Relaxed crystal structures

LiCeF5 (I41/a), relaxed in r2SCAN+rVV10:
{"group": "I4_1/a", "origin": 2, "cell": {"a": 14.651, "c": 6.48}, "sites": [["Li", "16f", 0.0669, 0.1678, 0.272], ["Ce", "16f", 0.0621, 0.0557, 0.7468], ["F", "16f", 0.0371, 0.0511, 0.369], ["F", "16f", 0.0502, 0.1691, 0.9801], ["F", "16f", 0.0669, 0.3582, 0.677], ["F", "16f", 0.0751, 0.4575, 0.0004], ["F", "16f", 0.1584, 0.456, 0.3923]]}

CaAlF5 (C2/c), relaxed in r2SCAN+rVV10:
{"group": "C2/c", "cell": {"a": 8.701, "b": 6.284, "c": 7.297, "beta": 114.99}, "sites": [["Ca", "4e", 0, 0.4541, 0.25], ["Al", "4a", 0, 0, 0], ["F", "4e", 0, 0.0609, 0.25], ["F", "8f", 0.0143, 0.2841, 0.9726], ["F", "8f", 0.2221, 0.0213, 0.6148]]}

RbSF5 (Pnma), relaxed in r2SCAN+rVV10:
{"group": "Pnma", "cell": {"a": 9.588, "b": 6.005, "c": 7.586}, "sites": [["Rb", "4c", 0.1581, 0.25, 0.15], ["S", "4c", 0.0958, 0.25, 0.6484], ["F", "4c", 0.2573, 0.25, 0.7058], ["F", "8d", 0.0792, 0.0404, 0.8119], ["F", "8d", 0.1455, 0.0482, 0.4972]]}

RbHfF5 (P21/c), relaxed in r2SCAN+rVV10:
{"group": "P2_1/c", "cell": {"a": 7.467, "b": 7.879, "c": 7.893, "beta": 118.27}, "sites": [["Rb", "4e", 0.0935, -0.0083, 0.3068], ["Hf", "4e", 0.4978, 0.1618, 0.1614], ["F", "4e", 0.207, 0.2165, 0.0825], ["F", "4e", 0.2093, 0.7056, 0.1524], ["F", "4e", 0.3219, 0.5, 0.4208], ["F", "4e", 0.4977, 0.2087, 0.4358], ["F", "4e", 0.4939, 0.5648, 0.7879]]}

TlThF5 (P21/c), relaxed in r2SCAN+rVV10:
{"group": "P2_1/c", "cell": {"a": 7.856, "b": 7.164, "c": 8.942, "beta": 117.53}, "sites": [["Tl", "4e", 0.0632, 0.1065, 0.336], ["Th", "4e", 0.4148, 0.6551, 0.6386], ["F", "4e", 0.0963, 0.6844, 0.5055], ["F", "4e", 0.325, 0.1378, 0.2154], ["F", "4e", 0.3297, 0.0798, 0.9278], ["F", "4e", 0.336, 0.5205, 0.1415], ["F", "4e", 0.3598, 0.7041, 0.8752]]}

TlZrF5 (P21/c), relaxed in r2SCAN+rVV10:
{"group": "P2_1/c", "cell": {"a": 7.186, "b": 7.904, "c": 7.92, "beta": 114.77}, "sites": [["Tl", "4e", 0.0649, 0.0425, 0.3058], ["Zr", "4e", 0.4825, 0.6626, 0.6578], ["F", "4e", 0.183, 0.7036, 0.591], ["F", "4e", 0.2232, 0.213, 0.669], ["F", "4e", 0.32, 0.0159, 0.9391], ["F", "4e", 0.4654, 0.71, 0.9245], ["F", "4e", 0.4833, 0.5644, 0.2033]]}

BaGaF5 (P212121), relaxed in r2SCAN+rVV10:
{"group": "P2_12_12_1", "cell": {"a": 4.845, "b": 5.652, "c": 13.858}, "sites": [["Ba", "4a", 0.2218, 0.1542, 0.1594], ["Ga", "4a", 0.1751, 0.14, 0.4158], ["F", "4a", 0.014, 0.8662, 0.0015], ["F", "4a", 0.0252, 0.8953, 0.4874], ["F", "4a", 0.1321, 0.6478, 0.1684], ["F", "4a", 0.1737, 0.083, 0.8301], ["F", "4a", 0.1922, 0.6079, 0.8424]]}

SrSbF5 (Pbcm), relaxed in r2SCAN+rVV10:
{"group": "Pbcm", "cell": {"a": 4.369, "b": 8.718, "c": 11.089}, "sites": [["Sr", "4c", 0.0253, 0.25, 0], ["Sb", "4d", 0.401, 0.0499, 0.25], ["F", "4d", 0.0882, 0.2154, 0.25], ["F", "8e", 0.0914, 0.513, 0.6131], ["F", "8e", 0.4627, 0.6994, 0.111]]}

BaAlF5 (P21), relaxed in r2SCAN+rVV10:
{"group": "P2_1", "cell": {"a": 5.248, "b": 9.513, "c": 7.355, "beta": 91.16}, "sites": [["Ba", "2a", 0.0144, 0, 0.3853], ["Ba", "2a", 0.488, 0.3412, 0.1417], ["Al", "2a", 0.0153, 0.6302, 0.0757], ["Al", "2a", 0.477, 0.2379, 0.6327], ["F", "2a", 0.0103, 0.758, 0.8972], ["F", "2a", 0.0437, 0.5142, 0.2608], ["F", "2a", 0.207, 0.2473, 0.8006], ["F", "2a", 0.2361, 0.5331, 0.9457], ["F", "2a", 0.2479, 0.0455, 0.0326], ["F", "2a", 0.2458, 0.2532, 0.4516], ["F", "2a", 0.2733, 0.7396, 0.5292], ["F", "2a", 0.2864, 0.7348, 0.1763], ["F", "2a", 0.4459, 0.0553, 0.6413], ["F", "2a", 0.4881, 0.4225, 0.6589]]}
